Relaxed structures: amorphous In57Sn21Zn13Hf9 oxide

A learned potential made each cell by melting and quenching, and DFT then relaxed it at 0 K.

A cell of the glass, with its volume free (Hf4In22O62Sn8Zn5), relaxed in r2SCAN+rVV10:
101
Lattice="10.902 0 0 0 10.902 0 0 0 10.902" pbc="T T T"
O 3.523 9.503 0.229
Sn 4.579 5.149 0.26
O 9.221 7.019 0.312
O 0.225 3.392 0.383
O 3.406 6.872 0.496
Sn 7.216 6.913 0.593
In 7.247 10.49 0.601
O 5.42 3.359 0.67
Sn 10 5.124 0.827
Zn 7.307 3.321 0.946
O 8.368 1.69 1.091
O 2.838 4.333 1.057
O 0.139 0.967 1.176
Hf 10.347 8.466 1.211
Zn 4.451 0.364 1.517
O 9.173 9.99 1.457
Zn 1.96 6.028 1.646
In 4.657 8.241 1.61
In 1.804 2.48 1.673
O 7.935 5.203 1.759
O 5.467 6.182 1.774
O 6.952 8.316 2.031
O 2.657 0.491 2.05
O 1.213 8.302 2.076
O 6.076 10.876 2.368
O 0.12 5.436 2.482
Hf 9.484 0.843 2.68
O 9.719 7.784 3.097
In 6.555 5.219 3.336
In 2.053 9.769 3.342
O 10.165 2.616 3.407
O 7.707 1.983 3.515
O 2.37 6.341 3.534
O 4.012 8.904 3.457
O 2.267 3.123 3.618
O 0.393 0.157 3.921
Sn 0.419 6.84 3.941
In 7.882 8.533 3.868
O 8.741 10.477 4.131
O 5.195 4.073 4.339
In 6.359 0.649 4.36
In 3.276 4.792 4.417
O 6.324 7.011 4.47
In 0.931 2.065 4.68
O 8.112 4.855 4.715
O 1.035 8.576 4.824
Sn 8.703 3.002 4.916
O 6.437 9.624 5.227
O 4.611 1.288 5.343
Sn 4.861 8.355 5.257
In 10.29 9.897 5.515
O 0.193 5.966 5.718
O 8.771 7.979 5.818
O 10.33 2.734 5.981
O 3.596 6.987 5.98
O 3.464 9.621 6.105
O 7.243 2.221 6.182
In 7.439 6.192 6.196
In 5.253 3.147 6.309
O 1.633 1.135 6.442
O 3.358 4.554 6.509
Zn 2.033 8.3 6.614
Sn 3.496 0.541 6.913
Zn 1.496 5.122 6.895
O 5.952 7.578 7.076
O 8.979 10.732 7.077
In 7.495 9.098 7.235
O 6.033 4.91 7.266
O 0.317 9.149 7.263
In 10.228 7.092 7.431
O 8.816 5.536 7.608
In 0.237 2.083 7.744
Hf 4.406 6.124 7.669
O 4.195 2.153 7.844
O 1.446 6.844 8.002
In 7.633 1.177 8.078
O 6.097 10.445 8.08
O 0.991 3.89 8.233
O 8.858 8.239 8.636
O 9.278 2.474 8.65
O 3.925 7.787 8.812
O 3.168 10.61 8.76
In 7.677 4.4 8.855
In 10.084 9.913 8.888
O 6.614 2.666 9.103
O 3.769 4.9 9.302
O 0.331 0.782 9.387
Hf 4.808 9.552 9.408
O 8.533 0.156 9.873
In 4.728 2.205 9.853
In 2.062 7.583 9.903
In 1.843 4.147 10.018
O 6.356 5.751 10.095
O 0.603 9.105 10.412
Sn 9.795 1.873 10.549
O 5.401 0.371 10.64
O 2.699 2.046 10.585
O 8.768 4.008 10.615
O 6.224 8.601 10.613
In 1.918 0.025 10.652
O 0.795 6.002 10.762

A cell of the glass, with its volume free (Hf3In22O60Sn8Zn5), relaxed in r2SCAN+rVV10:
98
Lattice="10.9251 0 0 0 10.9251 0 0 0 10.9251" pbc="T T T"
O 6.069 1.665 0.214
O 2.294 6.379 0.23
O 4.587 9.415 0.174
O 7.092 9.616 0.199
In 2.836 8.429 0.375
O 8.844 1.633 0.583
O 7.522 4.271 0.805
O 5.003 4.486 0.754
O 7.254 6.908 0.853
O 10.157 5.781 1
O 1.067 9.151 0.99
O 0.456 1.818 1.111
In 4.774 0.269 1.177
In 0.317 4.053 1.196
Zn 10.82 7.607 1.206
O 2.329 3.921 1.53
Sn 3.521 5.555 1.671
Hf 6.471 2.96 1.786
In 6.018 8.379 1.794
In 2.37 1.839 1.873
Zn 8.414 5.612 1.886
O 4.112 7.438 1.988
O 4.553 2.214 2.347
O 2.897 10.753 2.279
In 9.688 1.554 2.49
O 7.621 1.759 3.029
O 10.276 3.512 3.003
O 10.569 8.184 3.022
In 0.964 9.755 2.956
O 5.381 10.223 3.011
O 7.551 8.596 3.166
O 3.317 5.184 3.694
O 8.011 5.809 3.722
O 6.172 3.759 3.833
O 10.781 0.425 3.851
Sn 3.815 0.012 4.163
O 2.497 1.723 4.156
In 3.983 3.229 4.263
In 9.104 7.549 4.252
O 2.073 9.977 4.692
O 5.237 7.033 4.81
In 6.511 9.226 4.809
Sn 7.061 2.07 4.947
Sn 6.472 5.483 4.92
In 10.454 3.921 5.02
O 10.437 6.004 4.993
O 5.021 1.487 5.077
Sn 0.999 0.624 5.632
Sn 3.459 6.176 5.564
O 7.375 0.205 5.72
O 8.718 2.985 5.668
O 1.925 7.566 5.743
O 4.707 9.813 5.663
O 4.691 4.542 5.873
O 7.999 8.269 5.87
O 0.664 2.521 6.159
O 1.896 4.884 6.302
O 7.443 5.425 6.632
Sn 0.499 6.402 6.654
O 10.638 10.449 6.781
O 2.541 0.176 6.854
O 6.58 2.611 6.875
In 3.058 9.013 6.923
In 5.488 0.48 7.127
In 8.798 0.229 7.355
O 10.285 4.488 7.376
O 3.909 7.058 7.374
Zn 8.108 7.166 7.408
Zn 4.874 3.538 7.485
O 10.075 7.553 7.586
Hf 8.173 3.763 7.662
Sn 1.187 3.6 7.972
O 4.372 1.788 8.314
O 4.419 9.942 8.318
O 7.018 10.601 8.421
O 8.775 2.04 8.576
O 1.153 6.119 8.578
O 1.14 1.722 8.764
O 3.067 4.047 8.798
In 10.885 9.142 8.75
In 2.792 0.413 8.952
O 5.949 4.092 9.066
In 3.175 6.125 9.119
O 7.261 7.438 9.101
O 2.003 9.231 9.069
O 8.368 5.109 9.224
In 5.736 8.813 9.383
O 9.667 10.662 9.454
In 10.265 5.821 9.652
O 0.145 3.863 9.965
O 4.909 6.822 10.037
In 10.432 1.726 10.058
In 4.441 2.94 10.141
In 7.689 0.506 10.242
Hf 6.619 5.61 10.251
O 10.113 7.844 10.28
Zn 8.332 8.241 10.676
O 3.288 1.314 10.862

A cell of the glass, with its volume free (Hf4In22O62Sn8Zn5), relaxed in r2SCAN+rVV10:
101
Lattice="10.925 0 0 0 10.925 0 0 0 10.925" pbc="T T T"
O 9.733 2.441 0.129
Zn 0.106 4.071 0.466
O 7.931 7.329 0.479
O 10.689 10.867 0.473
O 1.447 8.579 0.609
O 2.032 5.844 0.75
O 7.282 1.81 0.904
Hf 6.261 6.297 0.929
In 5.986 10.693 0.878
O 7.983 10.217 1.204
Hf 9.077 0.958 1.393
Sn 3.166 2.209 1.412
O 10.158 5.52 1.413
O 7.243 4.489 1.454
Sn 0.57 7.033 1.531
O 5.875 8.661 1.654
O 4.811 1.123 1.837
O 1.502 3.455 1.768
In 1.353 10.272 1.764
Hf 8.001 8.493 2.21
O 9.993 8.151 2.303
O 4.667 6.168 2.364
In 6.16 2.72 2.51
In 2.815 5.113 2.639
O 4.17 3.472 2.703
O 2.026 1.12 2.794
In 8.714 5.277 2.95
O 7.142 6.74 2.966
O 9.704 1.71 3.056
O 2.939 9.538 3.071
In 4.507 8.256 3.195
O 1.41 6.62 3.278
In 0.576 2.673 3.471
O 0.409 10.136 3.678
O 7.138 1.323 3.846
O 8.326 9.56 3.948
O 7.143 4.056 3.97
O 10.032 4.062 4.196
O 1.97 4.16 4.449
In 5.72 5.52 4.376
In 10.143 8.697 4.537
Sn 2.173 10.776 4.488
O 9.48 6.615 4.63
O 5.545 9.574 4.57
In 8.543 2.623 4.793
In 0.494 5.642 4.942
O 4.358 7.015 4.924
Sn 7.126 10.715 5.129
O 1.029 1.658 5.291
O 3.593 0.775 5.535
In 2.966 2.73 5.65
O 4.608 4.109 5.706
O 9.167 0.917 6.037
O 1.825 6.819 6.077
In 5.5 8.323 6.238
O 1.381 10.056 6.245
O 6.543 6.294 6.257
In 8.559 5.946 6.487
O 6.561 1.131 6.614
O 7.913 3.774 6.63
O 10.093 8.502 6.61
O 7.414 9.303 6.59
Sn 0.136 0.704 6.845
In 3.373 5.672 6.803
O 10.519 5.447 6.905
In 5.878 3.267 7.239
O 2.249 3.64 7.443
Zn 2.966 10.61 7.352
Zn 8.521 2.107 7.642
O 4.737 9.892 7.591
In 0.873 7.702 7.68
O 4.415 7.347 7.782
O 10.425 2.43 7.957
O 4.498 1.812 8.116
Hf 8.782 9.102 8.127
O 1.763 1.019 8.207
Sn 0.368 4.334 8.334
O 4.608 4.737 8.338
O 8.009 7.147 8.313
Sn 5.976 0.376 8.446
In 6.079 6.272 8.511
O 10.3 10.652 8.505
O 1.729 5.92 8.724
O 2.084 9.082 8.788
O 7.068 2.301 8.921
O 7.535 10.289 9.141
Sn 2.941 2.41 9.169
O 10.253 7.998 9.294
In 4.023 8.735 9.406
O 9.733 4.755 9.646
In 0.218 1.341 9.843
O 1.199 3.332 9.874
Zn 9.056 6.536 10.008
Zn 0.491 9.373 9.998
O 6.772 5.225 10.108
In 3.285 5.444 10.088
O 4.904 10.533 10.085
O 4.776 6.975 10.424
In 7.887 3.5 10.513
O 3.812 3.446 10.709
O 2.331 1.117 10.821

A cell of the glass, with its volume free (Hf3In22O60Sn8Zn5), relaxed in r2SCAN+rVV10:
98
Lattice="10.827 0 0 0 10.827 0 0 0 10.827" pbc="T T T"
Sn 2.315 3.993 0.115
O 7.835 3.72 0.451
In 9.9 4.453 0.502
O 8.921 0.142 0.617
O 3.674 5.517 0.648
O 1.14 7.839 0.647
O 3.747 8.363 0.788
O 3.476 0.15 0.976
O 6.135 1.16 0.957
In 5.386 9.97 1.058
Sn 7.993 1.83 1.197
O 10.151 2.426 1.163
O 0.941 5.076 1.247
In 7.674 7.049 1.333
O 9.296 8.311 1.274
O 0.785 0.143 1.498
Hf 2.106 9.367 1.621
In 4.477 2.235 1.711
O 2.421 2.965 1.971
O 9.114 5.582 2.198
In 4.529 6.901 2.162
In 10.773 6.904 2.195
O 6.008 8.565 2.435
In 9.589 9.972 2.452
O 6.385 6.09 2.624
In 0.715 1.812 2.885
In 7.439 4.38 2.931
O 5.432 3.619 3.011
O 8.084 2.418 3.095
O 0.464 8.771 3.106
In 1.965 4.657 3.237
O 7.672 10.58 3.205
O 2.957 8.99 3.379
O 4.433 1.221 3.541
O 3.201 6.263 3.599
O 10.1 0.579 3.816
O 0.38 3.529 3.942
O 0.544 6.222 4.116
In 6.729 9.128 4.41
In 3.415 10.576 4.562
O 1.785 1.012 4.696
Sn 8.261 1.079 4.715
Sn 4.989 2.718 4.751
O 3.148 3.702 4.877
O 8.157 4.759 4.873
In 1.504 7.941 4.882
In 10.181 4.81 5.2
O 7.844 7.529 5.17
Zn 3.809 5.479 5.341
O 5.21 10.117 5.351
O 6.661 1.932 5.6
Zn 0.076 0.38 5.654
O 5.163 6.876 5.697
O 9.621 1.93 5.929
O 8.123 10.175 5.855
O 5.581 4.306 6.02
Hf 6.969 5.901 6.004
O 0.187 9.263 6.188
In 2.119 2.466 6.253
O 2.816 9.118 6.265
O 2.433 6.451 6.537
In 9.117 8.44 6.628
O 4.236 1.961 6.679
O 0.709 4.005 6.785
O 10.104 6.387 6.752
Sn 4.017 7.722 7.115
In 5.17 0.016 7.278
O 1.005 1.106 7.416
Hf 6.284 2.926 7.53
O 8.082 3.776 7.512
O 5.699 8.84 7.545
In 10.012 2.69 7.802
O 7.315 6.52 7.861
In 1.453 9.827 7.878
Sn 0.805 5.733 7.95
O 6.488 1.121 8.409
O 3.432 10.469 8.535
O 1.036 7.646 8.725
O 8.601 8.863 8.698
O 5.913 4.228 8.958
O 4.297 7.119 8.981
Sn 6.606 8.002 9.089
O 9.292 1.394 9.242
O 10.236 4.374 9.156
In 7.942 5.005 9.273
O 2.182 5.173 9.313
Zn 7.891 10.816 9.307
O 0.518 10.075 9.763
In 3.156 1.074 9.908
Zn 4.882 5.39 9.98
O 1.402 2.229 10.107
In 10.24 8.194 10.056
O 6.562 9.607 10.239
Zn 2.658 7.098 10.261
O 9.143 6.373 10.405
O 3.989 2.862 10.536
O 6.467 6.599 10.514
Sn 10.699 0.962 10.616

A cell of the glass, with its volume free (Hf3In22O62Sn9Zn5), relaxed in r2SCAN+rVV10:
101
Lattice="10.9242 0 0 0 10.9242 0 0 0 10.9242" pbc="T T T"
O 6.726 9.36 0.049
O 0.217 4.505 0.055
O 5.428 5.412 0.136
O 9.968 9.938 0.082
O 0.034 1.519 0.191
O 5.605 2.481 0.158
O 8.166 3.881 0.342
O 4.214 10.818 0.252
O 8.335 1.107 0.358
Zn 8.789 5.697 0.525
O 1.813 6.898 0.533
O 1.782 9.789 0.971
O 4.469 7.664 1.091
O 7.228 6.889 1.17
In 4.272 3.53 1.43
In 7.159 2.35 1.648
In 5.678 10.011 1.619
Sn 9.865 0.448 1.657
O 2.547 2.369 1.732
In 0.684 5.574 1.816
In 2.936 0.339 1.921
Sn 2.709 8.244 1.934
O 9.746 6.322 2.048
Hf 5.527 6.165 2.204
O 3.6 5.319 2.272
O 5.865 0.932 2.631
O 6.166 4.118 2.606
In 8.462 7.815 2.663
O 9.74 9.598 2.746
O 4.001 9.6 2.831
O 0.214 1.413 3.02
O 8.488 1.364 3.053
O 1.563 7.169 3.234
O 6.844 9.142 3.209
O 1.198 4.39 3.37
O 1.759 9.741 3.553
Sn 1.834 2.534 3.798
O 6.963 6.512 3.821
O 4.429 7.04 3.877
O 3.129 1.009 3.988
Sn 0.159 8.795 4.005
Zn 7.15 4.542 4.31
Hf 2.807 5.626 4.343
In 6.817 0.324 4.415
O 3.439 3.656 4.418
In 9.802 2.225 4.502
O 9.776 7.446 4.465
O 9.068 4.192 4.597
Sn 5.987 8.082 4.756
Sn 3.145 10.168 4.946
O 5.032 9.806 5.363
O 0.692 2.494 5.536
Hf 9.958 5.737 5.5
O 1.108 5.694 5.598
O 10.875 10.009 5.571
O 7.493 9.573 5.724
O 8.553 1.299 5.875
O 5.799 1.496 5.888
O 6.489 4.061 6.113
O 2.418 8.349 6.051
In 4.471 3.283 6.228
O 3.792 5.483 6.179
O 8.246 6.509 6.373
O 2.372 10.889 6.647
O 5.612 7.561 6.69
In 9.182 10.304 6.796
Zn 6.517 5.795 6.964
Sn 7.19 2.157 7.194
Sn 1.069 9.375 7.243
O 2.782 3.115 7.376
In 1.324 4.62 7.447
In 3.555 7.148 7.369
In 6.172 9.628 7.415
In 1.357 1.602 7.458
O 10.283 5.506 7.513
O 10.189 8.453 7.572
O 10.888 0.069 8.114
O 7.655 0.273 8.13
Sn 8.939 6.963 8.212
O 5.5 2.764 8.319
O 4.758 10.514 8.515
O 8.174 3.151 8.591
O 0.382 3.065 8.694
O 2.108 6.126 8.699
O 7.638 8.54 8.672
O 7.102 5.884 8.875
O 1.89 9.041 9.048
O 4.429 7.596 9.265
O 2.335 1.163 9.535
In 4.453 1.377 9.57
In 6.534 4.015 9.807
Zn 3.712 9.444 9.752
Zn 0.568 6.475 9.891
O 9.641 6.794 10.049
In 8.218 10.304 9.972
In 9.639 2.926 10.053
In 0.839 10.56 10.13
In 6.368 7.443 10.202
O 3.312 3.957 10.47
In 3.472 6.039 10.453
In 1.588 2.898 10.582

A cell of the glass, with its volume free (Hf4In22O62Sn8Zn5), relaxed in r2SCAN+rVV10:
101
Lattice="10.9609 0 0 0 10.9609 0 0 0 10.9609" pbc="T T T"
O 4.778 6.026 0.247
O 2.117 2.768 0.833
In 7.668 9.509 0.781
Hf 0.012 10.1 0.831
In 10.929 2.279 0.942
O 4.878 2.903 0.918
O 2.219 6.263 0.919
In 7.038 2.783 1.04
In 3.547 10.681 1.117
O 6.814 7.706 1.151
O 3.646 8.655 1.222
O 7.077 4.87 1.377
O 0.087 4.42 1.468
Zn 5.047 4.82 1.63
O 9.029 2.604 1.902
O 5.915 10.25 2.004
O 0.49 8.578 2.053
O 0.307 0.623 2.268
O 9.098 9.919 2.259
In 3.266 2.774 2.63
Zn 7.413 6.421 2.602
O 9.273 6.689 2.69
In 5.166 8.408 2.684
In 1.705 7.008 2.833
O 3.705 0.717 2.873
In 9.544 4.567 2.883
O 6.714 1.914 2.969
In 8.786 0.889 3.226
O 4.622 4.241 3.394
Sn 9.961 8.453 3.538
O 5.85 6.733 3.663
Sn 5.612 0.372 3.779
O 3.356 7.901 3.771
O 1.756 2.695 4.049
O 2.414 5.392 4.111
In 0.9 0.821 4.304
O 8.086 4.219 4.396
O 0.445 7.405 4.477
O 7.48 10.88 4.524
In 6.167 3.407 4.63
O 9.906 1.788 4.684
Sn 4.206 6.124 4.686
O 10.675 10.074 4.654
O 10.525 4.606 4.808
O 5.195 9.6 4.76
O 5.011 1.724 5.157
O 8.824 7.999 5.192
Hf 1.508 4.123 5.513
O 2.417 0.193 5.618
In 3.274 9.207 5.631
Hf 9.303 3.203 5.942
O 5.395 5.024 5.93
In 10.251 6.446 5.95
In 7.338 9.434 5.974
O 3.88 7.297 6.292
O 7.246 3.128 6.485
O 3.118 3.547 6.556
O 0.253 3.002 6.724
O 1.23 5.762 6.729
In 10.643 9.576 6.659
In 3.704 1.482 6.776
In 7.125 5.823 6.839
O 9.043 5.059 7.141
O 6.708 7.846 7.103
O 1.709 8.95 7.12
O 8.781 10.104 7.326
O 6.361 0.328 7.594
O 10.452 7.701 7.722
O 3.911 10.214 7.815
Zn 4.975 7.472 7.894
O 9.018 2.143 8.024
In 4.151 4.624 8.018
Sn 1.477 7.138 8.122
Sn 6.917 2.169 8.175
O 0.235 10.959 8.301
Zn 0.597 2.079 8.351
O 4.954 2.598 8.386
O 2.445 1.412 8.591
O 5.959 5.592 8.581
O 3.324 6.553 8.753
Sn 2.101 10.349 8.842
In 9.171 0.022 9.123
Sn 5.525 10.274 9.096
In 9.231 4.118 9.186
O 2.842 4.163 9.625
O 0.487 6.089 9.616
Zn 9.87 7.388 9.647
O 5.17 8.393 9.676
O 1.935 8.492 9.721
O 7.435 3.083 9.938
O 0.025 3.255 9.893
O 8.619 5.964 9.871
O 7.237 10.7 10.11
In 3.655 2.36 10.207
O 4.427 0.39 10.359
In 6.717 6.17 10.541
O 9.609 9.081 10.538
Sn 3.475 7.41 10.647
Hf 1.335 4.746 10.835
O 9.885 0.695 10.948
O 1.741 10.766 10.919
